Relaxed surfaces of As2Te (P-3m1)

Miller indices refer to the conventional cell with roughly a = 4.0 Å, c = 16.8 Å. A slab's termination, or an adsorbate's site, needn't be the most stable one. Unless it was free, the lattice is the bulk crystal's, which may come from another functional.

A (0001) slab (6 As and 3 Te atoms), relaxed in RPBE with the first 5 atoms held:
9
Lattice="3.9181 0 0 -1.9591 3.3932 0 0 0 28.6665" pbc="T T F"
As 1.959 1.131 10.522
As 0 0 11.787
Te 0 2.262 14.366
As 1.959 1.131 16.026
Te 0 0 17.951
As 0 0 6.846
As 0 2.262 8.134
As 0 2.262 19.917
Te 1.959 1.131 21.581

A (0001) slab with N added as an adsorbate (18 As, 1 N and 9 Te atoms), relaxed in RPBE with the first 18 atoms held:
28
Lattice="0 6.7864 0 -5.8772 3.3932 0 0 0 28.6665" pbc="T T F"
Te -1.959 1.131 5.836
Te -3.918 4.524 5.836
Te 0 4.524 5.836
As -3.918 2.262 7.5
As 0 2.262 7.5
As -1.959 5.655 7.5
Te 0 0 9.466
Te -1.959 3.393 9.466
Te -3.918 6.786 9.466
As -1.959 1.131 11.391
As -3.918 4.524 11.391
As 0 4.524 11.391
Te -3.918 2.262 13.051
Te 0 2.262 13.051
Te -1.959 5.655 13.051
As 0 0 15.63
As -1.959 3.393 15.63
As -3.918 6.786 15.63
As -3.9 4.514 16.892
As -5.866 7.938 16.933
As -1.971 7.898 16.933
As -2.023 5.791 19.286
As -4.068 9.036 19.286
As -5.825 5.625 19.646
As -0.025 6.638 20.625
As -3.802 6.882 20.625
As -2.509 3.711 20.914
N -0.994 2.836 21.019

A (0001) slab with N added as an adsorbate (18 As, 1 N and 9 Te atoms), relaxed in RPBE with the first 18 atoms held:
28
Lattice="0 6.7864 0 -5.8772 3.3932 0 0 0 28.6665" pbc="T T F"
Te -1.959 1.131 5.836
Te -3.918 4.524 5.836
Te 0 4.524 5.836
As -3.918 2.262 7.5
As 0 2.262 7.5
As -1.959 5.655 7.5
Te 0 0 9.466
Te -1.959 3.393 9.466
Te -3.918 6.786 9.466
As -1.959 1.131 11.391
As -3.918 4.524 11.391
As 0 4.524 11.391
Te -3.918 2.262 13.051
Te 0 2.262 13.051
Te -1.959 5.655 13.051
As 0 0 15.63
As -1.959 3.393 15.63
As -3.918 6.786 15.63
As -3.928 4.544 16.837
As -5.864 7.903 16.832
As -1.741 1.254 17.201
N -1.066 1.921 18.9
As -5.299 5.597 19.815
As -0.995 5.617 20.07
As -2.462 2.193 20.178
As -0.789 3.548 21.495
As -5.432 3.643 21.498
As -1.997 7.06 21.839

A (0001) slab (18 As and 9 Te atoms), relaxed in RPBE with the first 18 atoms held:
27
Lattice="0 6.7864 0 -5.8772 3.3932 0 0 0 28.6665" pbc="T T F"
Te -1.959 1.131 5.836
Te -3.918 4.524 5.836
Te 0 4.524 5.836
As -3.918 2.262 7.5
As 0 2.262 7.5
As -1.959 5.655 7.5
Te 0 0 9.466
Te -1.959 3.393 9.466
Te -3.918 6.786 9.466
As -1.959 1.131 11.391
As -3.918 4.524 11.391
As 0 4.524 11.391
Te -3.918 2.262 13.051
Te 0 2.262 13.051
Te -1.959 5.655 13.051
As 0 0 15.63
As -1.959 3.393 15.63
As -3.918 6.786 15.63
As -1.96 1.131 16.916
As -3.918 4.524 16.916
As 0 4.525 16.916
As -3.919 2.262 19.338
As 0 2.262 19.338
As -1.959 5.656 19.338
As 0 0 20.627
As -1.959 3.393 20.627
As -3.918 6.786 20.627

A (0001) slab with O added as an adsorbate (18 As, 1 O and 9 Te atoms), relaxed in RPBE with the first 18 atoms held:
28
Lattice="0 6.7864 0 -5.8772 3.3932 0 0 0 28.6665" pbc="T T F"
Te -1.959 1.131 5.836
Te -3.918 4.524 5.836
Te 0 4.524 5.836
As -3.918 2.262 7.5
As 0 2.262 7.5
As -1.959 5.655 7.5
Te 0 0 9.466
Te -1.959 3.393 9.466
Te -3.918 6.786 9.466
As -1.959 1.131 11.391
As -3.918 4.524 11.391
As 0 4.524 11.391
Te -3.918 2.262 13.051
Te 0 2.262 13.051
Te -1.959 5.655 13.051
As 0 0 15.63
As -1.959 3.393 15.63
As -3.918 6.786 15.63
As -1.957 1.136 16.922
As -3.918 4.524 16.927
As -5.872 7.917 16.922
As -0.035 2.279 19.48
As -3.921 9.009 19.48
As -2.096 5.576 19.806
As -2.041 3.212 20.841
As -4.116 6.806 20.841
As -5.355 3.694 21.083
O -1.048 6.181 21.235

A (0001) slab with O added as an adsorbate (18 As, 1 O and 9 Te atoms), relaxed in RPBE with the first 18 atoms held:
28
Lattice="0 6.7864 0 -5.8772 3.3932 0 0 0 28.6665" pbc="T T F"
Te -1.959 1.131 5.836
Te -3.918 4.524 5.836
Te 0 4.524 5.836
As -3.918 2.262 7.5
As 0 2.262 7.5
As -1.959 5.655 7.5
Te 0 0 9.466
Te -1.959 3.393 9.466
Te -3.918 6.786 9.466
As -1.959 1.131 11.391
As -3.918 4.524 11.391
As 0 4.524 11.391
Te -3.918 2.262 13.051
Te 0 2.262 13.051
Te -1.959 5.655 13.051
As 0 0 15.63
As -1.959 3.393 15.63
As -3.918 6.786 15.63
As -1.965 1.135 16.92
As -3.912 4.528 16.92
As 0 4.517 16.92
As -3.785 2.185 19.289
As 0 2.416 19.289
As -2.092 5.579 19.289
As 0 0 20.432
As -1.959 3.393 20.635
As -3.918 6.786 20.635
O 0 0 22.09

A (0001) slab with CO added as an adsorbate (18 As, 1 C, 1 O and 9 Te atoms), relaxed in RPBE with the first 18 atoms held:
29
Lattice="0 6.7864 0 -5.8772 3.3932 0 0 0 28.6665" pbc="T T F"
Te -1.959 1.131 5.836
Te -3.918 4.524 5.836
Te 0 4.524 5.836
As -3.918 2.262 7.5
As 0 2.262 7.5
As -1.959 5.655 7.5
Te 0 0 9.466
Te -1.959 3.393 9.466
Te -3.918 6.786 9.466
As -1.959 1.131 11.391
As -3.918 4.524 11.391
As 0 4.524 11.391
Te -3.918 2.262 13.051
Te 0 2.262 13.051
Te -1.959 5.655 13.051
As 0 0 15.63
As -1.959 3.393 15.63
As -3.918 6.786 15.63
As -1.959 1.131 16.917
As -3.918 4.524 16.917
As 0 4.524 16.917
As 0 2.261 19.337
As -1.96 5.654 19.337
As -3.918 9.048 19.337
As -1.959 3.392 20.627
As -3.918 6.786 20.627
As 0 6.785 20.626
O -5.711 4.937 25.078
C -5.538 3.822 25.238

A (0001) slab with CO added as an adsorbate (18 As, 1 C, 1 O and 9 Te atoms), relaxed in RPBE with the first 21 atoms held:
29
Lattice="0 6.7864 0 -5.8772 3.3932 0 0 0 28.6665" pbc="T T F"
As 0 0 5.596
As -1.959 3.393 5.596
As -3.918 6.786 5.596
As -3.918 2.262 6.884
As 0 2.262 6.884
As -1.959 5.655 6.884
As -1.959 1.131 9.272
As -3.918 4.524 9.272
As 0 4.524 9.272
As 0 0 10.537
As -1.959 3.393 10.537
As -3.918 6.786 10.537
Te -3.918 2.262 13.116
Te 0 2.262 13.116
Te -1.959 5.655 13.116
As -1.959 1.131 14.776
As -3.918 4.524 14.776
As 0 4.524 14.776
Te 0 0 16.701
Te -1.959 3.393 16.701
Te -3.918 6.786 16.701
As -3.918 2.263 18.659
As -5.876 5.656 18.669
As -1.96 5.655 18.668
Te -1.959 1.132 20.329
Te -3.918 4.523 20.33
Te 0 4.525 20.329
O -4.071 8.298 24.84
C -3.685 7.231 24.949

A (0001) slab with H added as an adsorbate (18 As, 1 H and 9 Te atoms), relaxed in RPBE with the first 18 atoms held:
28
Lattice="0 6.7864 0 -5.8772 3.3932 0 0 0 28.6665" pbc="T T F"
Te -1.959 1.131 5.836
Te -3.918 4.524 5.836
Te 0 4.524 5.836
As -3.918 2.262 7.5
As 0 2.262 7.5
As -1.959 5.655 7.5
Te 0 0 9.466
Te -1.959 3.393 9.466
Te -3.918 6.786 9.466
As -1.959 1.131 11.391
As -3.918 4.524 11.391
As 0 4.524 11.391
Te -3.918 2.262 13.051
Te 0 2.262 13.051
Te -1.959 5.655 13.051
As 0 0 15.63
As -1.959 3.393 15.63
As -3.918 6.786 15.63
As -1.94 1.122 16.867
As -5.876 7.939 16.867
As -3.803 4.591 17.036
As -2.251 5.487 19.129
As -0.054 2.231 19.297
As -3.973 9.017 19.297
As -2.058 3.353 20.5
As -4.002 6.72 20.5
As -5.632 3.535 20.763
H -4.477 4.202 21.59

A (0001) slab with H added as an adsorbate (18 As, 1 H and 9 Te atoms), relaxed in RPBE with the first 18 atoms held:
28
Lattice="0 6.7864 0 -5.8772 3.3932 0 0 0 28.6665" pbc="T T F"
Te -1.959 1.131 5.836
Te -3.918 4.524 5.836
Te 0 4.524 5.836
As -3.918 2.262 7.5
As 0 2.262 7.5
As -1.959 5.655 7.5
Te 0 0 9.466
Te -1.959 3.393 9.466
Te -3.918 6.786 9.466
As -1.959 1.131 11.391
As -3.918 4.524 11.391
As 0 4.524 11.391
Te -3.918 2.262 13.051
Te 0 2.262 13.051
Te -1.959 5.655 13.051
As 0 0 15.63
As -1.959 3.393 15.63
As -3.918 6.786 15.63
As -1.96 1.132 16.93
As -3.917 4.525 16.93
As 0 4.523 16.93
As -3.545 2.047 20.638
As 0 2.69 20.64
As -2.332 5.44 20.638
As 0 6.784 21.1
As -1.959 3.392 22.097
As -3.919 6.786 22.097
H 0 6.782 22.644

A (0001) slab with N added as an adsorbate (18 As, 1 N and 9 Te atoms), relaxed in RPBE with the first 18 atoms held:
28
Lattice="0 6.7978 0 -5.8871 3.3989 0 0 0 28.5626" pbc="T T F"
Te -3.925 2.266 5.831
Te 0 2.266 5.831
Te -1.962 5.665 5.831
As -1.962 1.133 7.493
As -3.925 4.532 7.493
As 0 4.532 7.493
Te 0 0 9.457
Te -1.962 3.399 9.457
Te -3.925 6.798 9.457
As -3.925 2.266 11.379
As 0 2.266 11.379
As -1.962 5.665 11.379
Te -1.962 1.133 13.035
Te -3.925 4.532 13.035
Te 0 4.532 13.035
As 0 0 15.561
As -1.962 3.399 15.561
As -3.925 6.798 15.561
As -1.936 5.696 16.804
As -3.936 9.043 16.767
As -5.875 5.874 17.033
As -0.08 4.414 18.958
As -3.842 4.291 19.198
As -1.906 7.827 19.363
As -1.844 3.319 20.382
N -4.286 5.398 20.725
As -4.176 7.284 20.719
As -5.626 4.015 20.899

A (0001) slab with N added as an adsorbate (18 As, 1 N and 9 Te atoms), relaxed in RPBE with the first 21 atoms held:
28
Lattice="0 6.7978 0 -5.8871 3.3989 0 0 0 28.5626" pbc="T T F"
As 0 0 5.576
As -1.962 3.399 5.576
As -3.925 6.798 5.576
As -1.962 1.133 6.862
As -3.925 4.532 6.862
As 0 4.532 6.862
As -3.925 2.266 9.241
As 0 2.266 9.241
As -1.962 5.665 9.241
As 0 0 10.502
As -1.962 3.399 10.502
As -3.925 6.798 10.502
Te -1.962 1.133 13.028
Te -3.925 4.532 13.028
Te 0 4.532 13.028
As -3.925 2.266 14.684
As 0 2.266 14.684
As -1.962 5.665 14.684
Te 0 0 16.605
Te -1.962 3.399 16.605
Te -3.925 6.798 16.605
As -3.916 4.487 18.572
As -0.014 4.485 18.563
As -1.985 7.818 19.548
Te -5.635 5.799 20.375
Te -4.189 9.205 20.377
Te -1.961 4.917 20.684
N -2.022 6.865 21.107

A (0001) slab with N added as an adsorbate (18 As, 1 N and 9 Te atoms), relaxed in RPBE with the first 18 atoms held:
28
Lattice="0 6.7978 0 -5.8871 3.3989 0 0 0 28.5626" pbc="T T F"
Te -3.925 2.266 5.831
Te 0 2.266 5.831
Te -1.962 5.665 5.831
As -1.962 1.133 7.493
As -3.925 4.532 7.493
As 0 4.532 7.493
Te 0 0 9.457
Te -1.962 3.399 9.457
Te -3.925 6.798 9.457
As -3.925 2.266 11.379
As 0 2.266 11.379
As -1.962 5.665 11.379
Te -1.962 1.133 13.035
Te -3.925 4.532 13.035
Te 0 4.532 13.035
As 0 0 15.561
As -1.962 3.399 15.561
As -3.925 6.798 15.561
As -1.973 5.682 16.766
As -3.919 9.045 16.762
As -0.215 2.141 17.134
N -1.131 1.902 18.833
As -2.191 7.419 19.757
As -4.368 3.695 20.007
As -0.666 3.252 20.104
As -2.675 2.479 21.429
As -0.428 6.568 21.446
As -5.114 5.297 21.763

A (0001) slab (18 As and 9 Te atoms), relaxed in RPBE with the first 18 atoms held:
27
Lattice="0 6.7978 0 -5.8871 3.3989 0 0 0 28.5626" pbc="T T F"
Te -3.925 2.266 5.831
Te 0 2.266 5.831
Te -1.962 5.665 5.831
As -1.962 1.133 7.493
As -3.925 4.532 7.493
As 0 4.532 7.493
Te 0 0 9.457
Te -1.962 3.399 9.457
Te -3.925 6.798 9.457
As -3.925 2.266 11.379
As 0 2.266 11.379
As -1.962 5.665 11.379
Te -1.962 1.133 13.035
Te -3.925 4.532 13.035
Te 0 4.532 13.035
As 0 0 15.561
As -1.962 3.399 15.561
As -3.925 6.798 15.561
As -3.924 2.267 16.848
As -5.885 5.665 16.848
As -1.961 5.665 16.85
As -3.934 4.521 19.299
As -0.01 4.523 19.304
As -1.972 7.919 19.306
As -1.973 3.391 20.593
As -3.933 6.784 20.593
As -0.005 6.788 20.594

A (0001) slab with CO added as an adsorbate (18 As, 1 C, 1 O and 9 Te atoms), relaxed in RPBE with the first 21 atoms held:
29
Lattice="0 6.7978 0 -5.8871 3.3989 0 0 0 28.5626" pbc="T T F"
As 0 0 5.576
As -1.962 3.399 5.576
As -3.925 6.798 5.576
As -1.962 1.133 6.862
As -3.925 4.532 6.862
As 0 4.532 6.862
As -3.925 2.266 9.241
As 0 2.266 9.241
As -1.962 5.665 9.241
As 0 0 10.502
As -1.962 3.399 10.502
As -3.925 6.798 10.502
Te -1.962 1.133 13.028
Te -3.925 4.532 13.028
Te 0 4.532 13.028
As -3.925 2.266 14.684
As 0 2.266 14.684
As -1.962 5.665 14.684
Te 0 0 16.605
Te -1.962 3.399 16.605
Te -3.925 6.798 16.605
As -1.962 1.133 18.568
As -3.925 4.532 18.568
As 0 4.532 18.567
Te -3.925 2.266 20.23
Te 0 2.266 20.231
Te -1.963 5.665 20.231
C -1.843 3.468 24.746
O -2.799 2.916 25.027

A (0001) slab with H added as an adsorbate (18 As, 1 H and 9 Te atoms), relaxed in RPBE with the first 18 atoms held:
28
Lattice="0 6.7978 0 -5.8871 3.3989 0 0 0 28.5626" pbc="T T F"
Te -3.925 2.266 5.831
Te 0 2.266 5.831
Te -1.962 5.665 5.831
As -1.962 1.133 7.493
As -3.925 4.532 7.493
As 0 4.532 7.493
Te 0 0 9.457
Te -1.962 3.399 9.457
Te -3.925 6.798 9.457
As -3.925 2.266 11.379
As 0 2.266 11.379
As -1.962 5.665 11.379
Te -1.962 1.133 13.035
Te -3.925 4.532 13.035
Te 0 4.532 13.035
As 0 0 15.561
As -1.962 3.399 15.561
As -3.925 6.798 15.561
As -3.925 2.266 16.859
As 0 2.265 16.859
As -1.962 5.665 16.859
As -0.002 4.107 21.047
As -3.561 4.742 21.042
As -2.332 8.141 21.047
As -0.003 6.796 21.512
As -1.969 3.401 22.505
As -3.926 6.791 22.505
H -5.878 3.404 23.056

A (0001) slab with Te2 beyond the crystal's formula (8 As and 6 Te atoms), relaxed in r2SCAN+rVV10:
14
Lattice="3.9247 0 0 -1.9624 3.3989 0 0 0 38.1539" pbc="T T F"
Te 0 2.266 7.138
As 1.962 1.133 8.759
Te 0 0 10.66
As 0 2.266 12.559
Te 1.962 1.133 14.195
As 0 0 16.783
As 0 2.266 18.017
As 1.962 1.133 20.137
As 0 0 21.371
Te 0 2.266 23.959
As 1.962 1.133 25.595
Te 0 0 27.494
As 0 2.266 29.395
Te 1.962 1.133 31.016

A (0001) slab with As4 beyond the crystal's formula (10 As and 3 Te atoms), relaxed in r2SCAN+rVV10:
13
Lattice="3.9247 0 0 -1.9624 3.3989 0 0 0 35.6681" pbc="T T F"
As 0 0 7.099
As 0 2.266 8.343
As 1.962 1.133 10.482
As 0 0 11.715
Te 0 2.266 14.299
As 1.962 1.133 15.933
Te 0 0 17.834
As 0 2.266 19.735
Te 1.962 1.133 21.369
As 0 0 23.953
As 0 2.266 25.186
As 1.962 1.133 27.325
As 0 0 28.569

A (0001) slab (6 As and 3 Te atoms), relaxed in r2SCAN+rVV10:
9
Lattice="3.9247 0 0 -1.9624 3.3989 0 0 0 28.9735" pbc="T T F"
As 1.962 1.133 7.092
As 0 0 8.351
Te 0 2.266 10.957
As 1.962 1.133 12.586
Te 0 0 14.487
As 0 2.266 16.388
Te 1.962 1.133 18.017
As 0 0 20.623
As 0 2.266 21.881
